Relaxed structures: Im-3m Fe(110) on Pnma SrSnO3(001)

8 cells of Fe(110) on 1 of SrSnO3(001), with [001] along [100]; the film is strained by +0.2% and +0.1% in the plane and −0.1% along its normal. The learned potential PET-MAD placed the film on the substrate, for up to three pairs of terminations. DFT then relaxed up to 6 Å on each side of the interface, with the rest of the substrate held and the rest of the film rigid, and the same atoms of each slab alone.

The interface (Fe48O42Sn14Sr14), relaxed in r2SCAN+rVV10:
118
Lattice="5.7189 0 0 0 8.081 0 0 0 44.8" pbc="T T F"
O 1.72 4.113 6.92
O 1.72 8.008 6.921
O 5.391 2.02 7.498
Sr 2.829 2.022 7.637
Sr 2.865 6.062 7.84
Sn 0.104 0.051 8.005
Sn 0.104 3.989 8.005
O 5.427 6.061 8.097
O 4.044 0.218 9.058
O 4.045 3.822 9.059
O 1.123 0.256 9.727
O 1.123 3.783 9.726
O 2.738 6.06 10.372
Sn 2.858 -0.001 10.767
Sr 5.521 2.021 10.82
Sn 2.857 4.04 10.766
Sr 0.133 6.061 10.817
O 2.976 2.02 11.154
O 4.475 4.323 12.025
O 4.475 7.799 12.025
O 1.615 4.323 12.399
O 1.615 7.799 12.399
O 0.071 2.02 13.261
Sn 0 0 13.642
Sn 0 4.04 13.642
Sr 3.007 6.061 13.613
Sr 2.712 2.02 13.671
O 5.648 6.061 14.022
O 4.103 0.282 14.884
O 4.103 3.758 14.884
O 1.244 0.282 15.258
O 1.244 3.758 15.258
O 2.789 6.061 16.12
Sn 2.859 0 16.501
Sr 5.571 2.02 16.471
Sn 2.859 4.04 16.501
Sr 0.148 6.061 16.53
O 2.93 2.02 16.881
O 4.475 4.323 17.743
O 4.475 7.799 17.743
O 1.615 4.323 18.118
O 1.615 7.799 18.118
O 0.071 2.02 18.979
Sr 3.007 6.061 19.331
Sn 0 0 19.36
Sr 2.712 2.02 19.389
Sn 0 4.04 19.36
O 5.648 6.061 19.74
O 4.103 0.282 20.602
O 4.103 3.758 20.602
O 1.227 0.262 20.968
O 1.225 3.782 20.977
O 2.823 6.058 21.848
Sr 5.599 2.018 22.18
Sn 2.845 4.047 22.206
Sn 2.839 8.066 22.194
Sr 0.076 6.053 22.256
O 2.908 2.015 22.465
O 4.361 4.3 23.618
O 4.339 7.82 23.622
O 1.523 4.329 23.779
O 1.497 7.787 23.758
O 0.079 2.005 24.675
Sr 2.907 1.96 24.87
Sr 2.908 6.074 24.94
Sn 0.047 0.03 25.231
Sn 0.056 3.987 25.231
O 2.565 0.308 26.589
O 2.558 3.452 26.667
O 3.984 5.919 27.041
Fe 4.048 3.877 27.924
Fe 4.046 7.939 27.888
Fe 1.185 7.953 27.916
Fe 2.645 1.858 27.994
Fe 1.173 3.862 27.955
Fe 5.44 1.869 28.111
Fe 5.56 5.905 28.1
Fe 2.538 5.902 28.268
Fe 5.466 3.878 30.022
Fe 2.609 7.934 30.04
Fe 5.468 7.943 30.002
Fe 1.183 1.869 30.052
Fe 4.039 1.869 30.061
Fe 2.61 3.887 30.059
Fe 1.157 5.911 30.145
Fe 4.058 5.911 30.149
Fe 2.611 1.871 32.068
Fe 5.47 1.871 32.066
Fe 1.176 3.883 32.079
Fe 4.047 3.889 32.076
Fe 2.606 5.914 32.105
Fe 5.475 5.914 32.106
Fe 1.177 7.943 32.072
Fe 4.047 7.936 32.069
Fe 1.182 1.872 34.096
Fe 4.041 1.872 34.096
Fe 2.612 3.892 34.096
Fe 5.471 3.892 34.096
Fe 1.182 5.912 34.096
Fe 4.041 5.912 34.096
Fe 2.612 7.933 34.096
Fe 5.471 7.933 34.096
Fe 2.612 1.872 36.112
Fe 5.471 1.872 36.112
Fe 1.182 3.892 36.112
Fe 4.041 3.892 36.112
Fe 2.612 5.912 36.112
Fe 5.471 5.912 36.112
Fe 1.182 7.933 36.112
Fe 4.041 7.933 36.112
Fe 1.182 1.872 38.128
Fe 4.041 1.872 38.128
Fe 2.612 3.892 38.128
Fe 5.471 3.892 38.128
Fe 1.182 5.912 38.128
Fe 4.041 5.912 38.128
Fe 2.612 7.933 38.128
Fe 5.471 7.933 38.128

The strained slab of Im-3m Fe(110) alone (Fe48), relaxed in r2SCAN+rVV10:
48
Lattice="5.7189 0 0 0 8.081 0 0 0 24" pbc="T T F"
Fe 0.05 1.272 6.969
Fe 2.909 1.272 6.969
Fe 1.479 3.292 6.969
Fe 4.339 3.292 6.969
Fe 0.05 5.312 6.969
Fe 2.909 5.312 6.969
Fe 1.479 7.332 6.969
Fe 4.339 7.332 6.969
Fe 1.479 1.272 8.969
Fe 4.339 1.272 8.969
Fe 0.049 3.292 8.969
Fe 2.909 3.292 8.969
Fe 1.479 5.312 8.969
Fe 4.339 5.312 8.969
Fe 0.049 7.332 8.969
Fe 2.909 7.332 8.969
Fe 0.049 1.272 10.988
Fe 2.909 1.272 10.988
Fe 1.479 3.292 10.988
Fe 4.339 3.292 10.988
Fe 0.049 5.312 10.988
Fe 2.909 5.312 10.988
Fe 1.479 7.332 10.988
Fe 4.339 7.332 10.988
Fe 1.479 1.272 13.008
Fe 4.339 1.272 13.008
Fe 0.049 3.292 13.008
Fe 2.909 3.292 13.008
Fe 1.479 5.312 13.008
Fe 4.339 5.312 13.008
Fe 0.049 7.332 13.008
Fe 2.909 7.332 13.008
Fe 0.049 1.272 15.024
Fe 2.909 1.272 15.024
Fe 1.479 3.292 15.024
Fe 4.339 3.292 15.024
Fe 0.049 5.312 15.024
Fe 2.909 5.312 15.024
Fe 1.479 7.332 15.024
Fe 4.339 7.332 15.024
Fe 1.479 1.272 17.041
Fe 4.339 1.272 17.041
Fe 0.049 3.292 17.041
Fe 2.909 3.292 17.041
Fe 1.479 5.312 17.041
Fe 4.339 5.312 17.041
Fe 0.049 7.332 17.041
Fe 2.909 7.332 17.041

The interface (Fe48O42Sn14Sr14), relaxed in r2SCAN+rVV10:
118
Lattice="5.7189 0 0 0 8.081 0 0 0 44.8" pbc="T T F"
O 3.877 4.15 6.792
O 1.741 7.946 6.893
O 0.167 2.074 7.557
Sr 2.769 2.086 7.689
Sr 2.857 6.077 7.884
Sn 0.165 0.056 8.021
Sn 5.439 4.011 7.981
O 5.6 6.061 8.228
O 4.072 0.272 9.002
O 1.373 3.887 9.291
O 4.222 3.526 9.466
O 1.148 0.187 9.764
O 2.856 6.059 10.412
Sn 2.881 0.006 10.796
Sr 5.653 2.052 10.829
Sn 2.849 4.03 10.809
Sr 0.142 6.07 10.837
O 2.812 2.007 11.22
O 4.475 4.323 12.055
O 4.475 7.799 12.055
O 1.615 4.323 12.43
O 1.615 7.799 12.43
O 0.071 2.02 13.292
Sr 3.007 6.061 13.643
Sn 0 0 13.672
Sr 2.712 2.02 13.701
Sn 0 4.04 13.672
O 5.648 6.061 14.053
O 4.103 0.282 14.915
O 4.103 3.758 14.915
O 1.244 0.282 15.289
O 1.244 3.758 15.289
O 2.789 6.061 16.151
Sn 2.859 0 16.531
Sr 5.571 2.02 16.502
Sn 2.859 4.04 16.531
Sr 0.148 6.061 16.561
O 2.93 2.02 16.912
O 4.475 4.323 17.773
O 4.475 7.799 17.773
O 1.615 4.323 18.148
O 1.615 7.799 18.148
O 0.071 2.02 19.01
Sn 0 0 19.39
Sr 2.712 2.02 19.42
Sn 0 4.04 19.39
Sr 3.007 6.061 19.361
O 5.648 6.061 19.771
O 4.103 0.282 20.633
O 4.103 3.758 20.633
O 1.227 0.275 21.004
O 1.226 3.792 21.023
O 2.741 6.071 21.863
Sr 5.567 2.042 22.158
Sn 2.849 8.071 22.232
Sn 2.849 4.064 22.25
Sr 0.108 6.039 22.285
O 2.915 2.015 22.507
O 4.387 4.354 23.552
O 4.396 7.739 23.619
O 1.599 4.291 23.94
O 1.585 7.823 23.853
O 5.579 2.011 24.594
Sr 2.933 2.078 24.913
Sr 3.008 6.112 25.018
Sn 0.059 0.091 25.208
Sn 0.04 3.927 25.321
O 2.966 0.458 26.699
O 1.495 2.846 26.731
O 4.376 6.092 27.046
Fe 4.474 0.11 27.946
Fe 1.602 0.083 28.01
Fe 0.155 2.144 28.019
Fe 3.073 2.146 28.025
Fe 4.461 4.177 28.014
Fe 1.662 4.174 28.116
Fe 0.242 6.16 28.128
Fe 2.97 6.149 28.275
Fe 0.169 0.075 30.053
Fe 3.034 0.074 30.098
Fe 1.602 2.085 30.078
Fe 4.469 2.081 30.053
Fe 0.167 4.095 30.1
Fe 3.045 4.101 30.14
Fe 1.58 6.123 30.173
Fe 4.481 6.13 30.182
Fe 4.469 0.046 32.108
Fe 1.598 0.051 32.11
Fe 0.167 2.059 32.102
Fe 3.041 2.062 32.101
Fe 1.598 4.074 32.129
Fe 4.466 4.079 32.128
Fe 0.178 6.104 32.151
Fe 3.028 6.106 32.15
Fe 0.173 0.033 34.139
Fe 3.033 0.033 34.139
Fe 1.603 2.053 34.139
Fe 4.462 2.053 34.139
Fe 0.173 4.073 34.139
Fe 3.033 4.073 34.139
Fe 1.603 6.093 34.139
Fe 4.462 6.093 34.139
Fe 1.603 0.033 36.155
Fe 4.462 0.033 36.155
Fe 0.173 2.053 36.155
Fe 3.033 2.053 36.155
Fe 1.603 4.073 36.155
Fe 4.462 4.073 36.155
Fe 0.173 6.093 36.155
Fe 3.033 6.093 36.155
Fe 0.173 0.033 38.171
Fe 3.033 0.033 38.171
Fe 1.603 2.053 38.171
Fe 4.462 2.053 38.171
Fe 0.173 4.073 38.171
Fe 3.033 4.073 38.171
Fe 1.603 6.093 38.171
Fe 4.462 6.093 38.171
